Relaxed point defects in TiFe (Pm-3m)

Each is one defect in a periodic cell, named by the atoms that it adds and removes. Nearby atoms may have rearranged, and its site needn't be the most stable one. Unless it was free, the lattice is the bulk crystal's, which may come from another functional.

Sn in place of one Fe atom (Fe31SnTi32), relaxed in r2SCAN:
64
Lattice="5.8757 -5.8757 -5.8757 5.8757 5.8757 -5.8757 5.8757 5.8757 5.8757" pbc="T T T"
Fe 7.345 1.469 -7.345
Fe 10.27 1.469 -7.332
Ti 5.878 0.017 -5.873
Ti 8.811 0.017 -5.873
Ti 5.878 2.921 -5.873
Ti 8.811 2.921 -5.873
Ti 11.754 2.936 -5.858
Fe 7.345 -1.463 -4.407
Fe 4.407 1.469 -4.407
Fe 7.345 1.469 -4.407
Fe 10.283 1.469 -4.407
Fe 7.345 4.401 -4.407
Fe 10.295 4.394 -4.407
Fe 13.22 4.407 -4.407
Ti 11.754 2.936 -2.955
Ti 5.805 -2.867 -2.867
Ti 5.878 0.017 -2.94
Ti 8.811 0.017 -2.94
Ti 5.878 2.921 -2.94
Ti 8.811 2.921 -2.94
Ti 5.805 5.805 -2.867
Ti 8.884 5.805 -2.867
Ti 11.769 5.878 -2.94
Ti 14.672 5.878 -2.94
Fe 4.407 -1.469 -1.469
Fe 7.345 -1.456 -1.456
Fe 4.42 1.469 -1.482
Fe 7.345 1.469 -1.469
Fe 10.27 1.469 -1.482
Fe 4.407 4.407 -1.469
Fe 7.345 4.394 -1.456
Fe 10.283 4.407 -1.469
Fe 13.22 4.42 -1.482
Fe 7.345 7.345 -1.463
Fe 10.295 7.345 -1.456
Ti 3.008 -0.07 -0.07
Ti 3.008 3.008 -0.07
Ti 11.681 3.008 -0.07
Ti 5.893 0.002 0.002
Ti 8.796 0.002 0.002
Ti 5.893 2.936 0.002
Ti 8.796 2.936 0.002
Ti 5.878 5.878 0.017
Ti 8.811 5.878 0.017
Ti 8.811 8.811 0.017
Sn 1.469 1.469 1.469
Fe 4.413 1.469 1.469
Fe 7.345 1.469 1.469
Fe 10.277 1.469 1.469
Fe 4.42 4.42 1.469
Fe 7.345 4.407 1.469
Fe 10.27 4.42 1.469
Fe 7.345 7.345 1.469
Fe 10.27 10.27 1.469
Ti 5.893 2.936 2.936
Ti 8.796 2.936 2.936
Ti 5.878 5.878 2.921
Ti 8.811 5.878 2.921
Ti 8.811 8.811 2.921
Ti 3.008 3.008 3.008
Fe 4.407 4.407 4.407
Fe 7.345 4.394 4.394
Fe 7.345 7.345 4.401
Ti 5.805 5.805 5.805
